Relaxed structures: Fm-3m Al(111) on Fd-3m ScNi2(111)

3 cells of Al(111) on 1 of ScNi2(111), with [11-2] along [10-1]; the film is strained by −0.8% and −0.8% in the plane and +0.8% along its normal. The learned potential PET-MAD placed the film on the substrate, for up to three pairs of terminations. DFT then relaxed up to 6 Å on each side of the interface, with the rest of the substrate held and the rest of the film rigid, and the same atoms of each slab alone.

The interface (Al18Ni12Sc6), relaxed in r2SCAN+rVV10:
36
Lattice="4.835 0 0 -2.4175 4.1872 0 0 0 38.4" pbc="T T F"
Sc 2.419 4.183 7.319
Ni 0.003 2.789 7.81
Sc 2.422 1.393 8.385
Ni 0.001 1.389 9.756
Ni -1.213 3.49 9.756
Ni 1.21 3.489 9.756
Sc 2.417 1.396 11.299
Ni -0.001 0.001 11.735
Sc 0 2.792 12.236
Ni 1.208 0.696 13.707
Ni 3.629 0.696 13.709
Ni 2.418 2.791 13.706
Sc 0.002 2.791 15.216
Ni 2.42 1.395 15.659
Sc 4.833 0 16.19
Ni 2.429 0.001 17.664
Ni 1.204 2.077 17.663
Ni 3.618 2.104 17.666
Al 0.002 0.001 18.958
Al 2.42 1.398 19.647
Al 0.007 2.792 19.636
Al 1.601 0.008 21.868
Al -0.788 1.391 21.866
Al 1.633 2.822 21.854
Al 0.797 1.376 24.219
Al 3.214 2.772 24.219
Al 0.797 4.168 24.219
Al 2.408 1.376 26.533
Al -0.009 2.772 26.533
Al 2.408 4.168 26.533
Al 4.025 1.372 28.842
Al 1.608 2.768 28.842
Al -0.81 4.163 28.842
Al 0.803 1.366 31.171
Al 3.22 2.761 31.171
Al 0.803 4.157 31.171

The strained slab of Fm-3m Al(111) alone (Al18), relaxed in r2SCAN+rVV10:
18
Lattice="4.835 0 0 -2.4175 4.1872 0 0 0 25.6" pbc="T T F"
Al 0.001 0.002 6.956
Al 2.419 1.397 6.956
Al 0.001 2.793 6.956
Al 4.028 1.394 9.303
Al 1.61 2.79 9.303
Al -0.807 4.186 9.303
Al 3.226 0.005 11.643
Al 0.809 1.401 11.643
Al -1.609 2.797 11.643
Al 0.003 0.005 13.957
Al 2.42 1.401 13.957
Al 0.003 2.797 13.957
Al 1.62 0.001 16.266
Al -0.798 1.396 16.266
Al 1.62 2.792 16.266
Al 0.815 1.39 18.595
Al -1.603 2.786 18.595
Al 0.815 4.182 18.595

The interface (Al18Ni12Sc6), relaxed in r2SCAN+rVV10:
36
Lattice="4.835 0 0 -2.4175 4.1872 0 0 0 38.4" pbc="T T F"
Ni 2.416 0.017 7.441
Ni 1.224 2.081 7.442
Ni 3.608 2.082 7.442
Sc 2.416 4.185 8.566
Ni -0.001 2.79 9.317
Sc 2.417 1.394 9.74
Ni 0.002 1.39 11.245
Ni -1.211 3.491 11.246
Ni 1.214 3.492 11.243
Sc 2.418 1.398 12.677
Ni -0.002 0.004 13.207
Sc -0.006 2.798 13.683
Ni 1.232 0.728 15.153
Ni 3.587 0.72 15.152
Ni 2.417 2.763 15.156
Sc -0.002 2.804 16.636
Sc -0.004 0.015 17.213
Ni 2.418 1.408 17.444
Al 1.688 0.021 19.433
Al 3.979 1.473 19.432
Al 1.579 2.728 19.432
Al 3.218 0.004 21.759
Al 0.798 1.393 21.771
Al 3.212 2.795 21.755
Al 2.392 1.367 24.099
Al -0.025 2.763 24.099
Al 2.392 4.159 24.099
Al 4.004 1.367 26.413
Al 1.586 2.763 26.413
Al -0.831 4.159 26.413
Al 0.786 1.363 28.722
Al 3.203 2.758 28.722
Al 0.786 4.154 28.722
Al 2.399 1.357 31.051
Al -0.019 2.752 31.051
Al 2.398 4.148 31.051
